Relaxed structures: Fm-3m Au(100) on I4/mmm Ca4P2O(001)

5 cells of Au(100) on 2 of Ca4P2O(001), with [031] along [1-10]; the film is strained by −2.5% and −2.5% in the plane and +3.9% along its normal. The learned potential PET-MAD placed the film on the substrate, for up to three pairs of terminations. DFT then relaxed up to 6 Å on each side of the interface, with the rest of the substrate held and the rest of the film rigid, and the same atoms of each slab alone.

The strained slab of Fm-3m Au(100) alone (Au30), relaxed in r2SCAN+rVV10:
30
Lattice="4.4829 4.4829 0 -4.4829 4.4829 0 0 0 24" pbc="T T F"
Au 0.045 2.24 6.735
Au -2.645 3.136 6.735
Au 3.631 4.033 6.735
Au 0.942 4.929 6.735
Au -1.748 5.826 6.735
Au 1.836 3.136 8.834
Au -0.853 4.033 8.835
Au -3.543 4.929 8.835
Au 2.733 5.826 8.835
Au 0.043 6.723 8.835
Au 0.041 2.241 10.952
Au -2.649 3.137 10.953
Au 3.627 4.034 10.953
Au 0.937 4.93 10.953
Au -1.752 5.827 10.953
Au 1.832 3.138 13.065
Au -0.858 4.034 13.065
Au -3.548 4.931 13.065
Au 2.728 5.827 13.065
Au 0.039 6.724 13.065
Au 0.036 2.235 15.214
Au -2.654 3.132 15.214
Au 3.622 4.028 15.214
Au 0.932 4.925 15.214
Au -1.758 5.822 15.214
Au 1.831 3.132 17.355
Au -0.859 4.029 17.355
Au -3.549 4.925 17.355
Au 2.727 5.822 17.355
Au 0.038 6.718 17.355
